Relaxed surfaces of Pt2As3Sb (P21)

Miller indices refer to the conventional cell with roughly a = 6.1 Å, b = 6.1 Å, c = 6.1 Å, beta = 90.1°. A slab's termination, or an adsorbate's site, needn't be the most stable one. Unless it was free, the lattice is the bulk crystal's, which may come from another functional.

A (001) slab (12 As, 8 Pt and 4 Sb atoms), relaxed in r2SCAN+rVV10:
24
Lattice="6.1203 0 0 0 6.1208 0 0 0 24.9986" pbc="T T F"
As 2.1 3.867 7.145
As 5.193 5.296 7.322
Pt 6.082 3.08 7.968
Pt 2.975 5.959 8.161
As 0.631 0.706 8.518
Sb 3.686 2.33 8.535
Sb 0.881 3.891 10.215
As 3.926 5.488 10.346
Pt 0.102 0.155 10.979
Pt 3.223 3.123 11.036
As 2.467 0.811 11.678
As 5.506 2.421 11.708
As 2.446 3.937 13.291
As 5.527 5.547 13.321
Pt 3.162 0.082 14.019
Pt 0.163 3.235 13.963
As 0.866 0.87 14.653
Sb 3.941 2.466 14.784
Sb 0.626 4.028 16.464
As 3.691 5.652 16.481
Pt 6.035 0.399 16.838
Pt 3.022 3.277 17.031
As 2.132 1.062 17.677
As 5.161 2.491 17.853

A (001) slab (12 As, 8 Pt and 4 Sb atoms), relaxed in r2SCAN+rVV10:
24
Lattice="6.1203 0 0 0 6.1208 0 0 0 24.936" pbc="T T F"
Sb 0.967 3.926 7.043
As 4.005 5.372 7.375
Pt 0.08 0.056 8.124
Pt 3.21 3.153 8.13
As 2.438 0.797 8.531
As 5.515 2.403 8.521
As 2.147 3.968 10.148
As 5.243 5.536 10.267
Pt 2.906 0.107 10.93
Pt 6.036 3.196 10.852
As 0.574 0.87 11.611
Sb 3.649 2.501 11.645
Sb 0.589 3.975 13.291
As 3.634 5.606 13.325
Pt 5.967 0.248 14.006
Pt 2.976 3.28 14.084
As 2.182 0.941 14.669
As 5.208 2.508 14.788
As 2.455 4.073 16.415
As 5.498 5.679 16.405
Pt 3.14 0.299 16.812
Pt 0.15 3.323 16.806
As 0.945 1.104 17.561
Sb 4.027 2.551 17.893

A (010) slab (12 As, 8 Pt and 4 Sb atoms), relaxed in r2SCAN+rVV10 with the first 12 atoms held:
24
Lattice="6.1208 0 0 0.1185 6.123 0 0 0 24.9325" pbc="T T F"
As 3.828 0.764 10.2
As 0.812 5.308 10.23
Pt 6.097 1.519 10.928
Pt 3.152 4.661 10.984
Sb 2.366 2.266 11.672
As 5.493 3.908 11.653
As 5.427 0.815 13.29
As 2.411 5.359 13.26
Pt 3.088 1.462 14.044
Pt 0.142 4.604 13.988
As 0.746 2.215 14.713
Sb 3.873 3.857 14.732
As 2.057 5.387 7.133
As 5.092 0.662 7.337
Pt 2.856 1.359 8.064
Pt 6.079 4.6 8.081
As 0.546 2.185 8.52
Sb 3.636 3.831 8.495
As 3.496 0.77 16.447
As 0.535 5.298 16.402
Pt 5.816 1.532 16.781
Pt 2.824 4.597 16.969
As 5.059 3.77 17.56
Sb 1.929 2.304 17.917

A (100) slab (12 As, 8 Pt and 4 Sb atoms), relaxed in r2SCAN+rVV10 with the first 12 atoms held:
24
Lattice="6.1203 0 0 0 6.1242 0 0 0 24.9213" pbc="T T F"
As 0.713 2.111 10.249
As 2.349 5.205 10.243
Pt 6.108 4.487 10.899
Pt 3.048 1.4 11.006
As 5.409 0.683 11.662
As 3.773 3.777 11.656
As 2.32 0.601 13.26
Sb 0.732 3.694 13.274
Pt 0.044 1.285 14.013
Pt 3.104 4.484 14.011
Sb 3.792 2.075 14.75
As 5.38 5.168 14.765
Sb 0.797 3.445 7.039
As 2.232 0.336 7.141
Pt 0.128 1.165 8.115
Pt 3.041 4.377 8.074
Sb 3.784 1.934 8.518
As 5.401 5.006 8.54
As 2.327 4.816 16.428
As 0.701 1.732 16.455
Pt 6.073 4.082 16.837
Pt 3.053 0.988 16.955
As 5.296 0.162 17.635
As 3.848 3.241 17.597

A (101) slab (18 As, 12 Pt and 6 Sb atoms), relaxed in r2SCAN+rVV10:
36
Lattice="6.1203 0 0 0 8.7419 0 0 0 27.062" pbc="T T F"
Sb 0.789 0.199 7.074
As 5.322 4.542 8.105
As 0.809 6.499 8.313
Pt 2.983 0.907 8.392
Pt 3.099 5.473 8.505
As 2.256 3.192 9.016
As 5.365 1.049 9.087
Pt 0.036 3.234 10.143
As 3.846 6.729 10.377
Pt 0.01 7.72 10.387
As 2.334 8.634 10.458
Sb 3.756 3.265 11.202
Sb 0.737 5.425 11.409
As 0.721 2.106 12.419
As 5.423 0.118 12.506
Pt 3.066 1.081 12.519
Pt 3.107 5.492 12.481
As 5.378 5.476 13.508
As 2.318 7.649 13.554
Pt 0.006 3.302 14.543
As 3.781 2.277 14.643
As 2.363 4.265 14.556
Pt 0.047 7.632 14.581
Sb 3.797 7.7 15.653
Sb 0.696 1.118 15.86
As 5.394 4.491 16.604
Pt 3.07 5.405 16.675
As 0.786 6.396 16.685
Pt 3.096 1.148 16.919
As 5.317 1.191 18.046
As 2.305 3.334 17.975
Pt 0.039 7.652 18.557
Pt 6.043 3.476 18.67
As 3.869 6.626 18.749
As 2.261 8.583 18.957
Sb 3.849 4.184 19.988
